Relaxed crystal structures

SrNb2Se4 (Pbcm), relaxed in r2SCAN+rVV10:
{"group": "Pbcm", "cell": {"a": 6.112, "b": 15.491, "c": 7.042}, "sites": [["Sr", "4d", 0.8139, 0.9984, 0.25], ["Nb", "4d", 0.8276, 0.2488, 0.25], ["Nb", "4c", 0.3335, 0.25, 0], ["Se", "4d", 0.4897, 0.1426, 0.25], ["Se", "4d", 0.5062, 0.356, 0.25], ["Se", "8e", -0.003, 0.1438, -0.001]]}
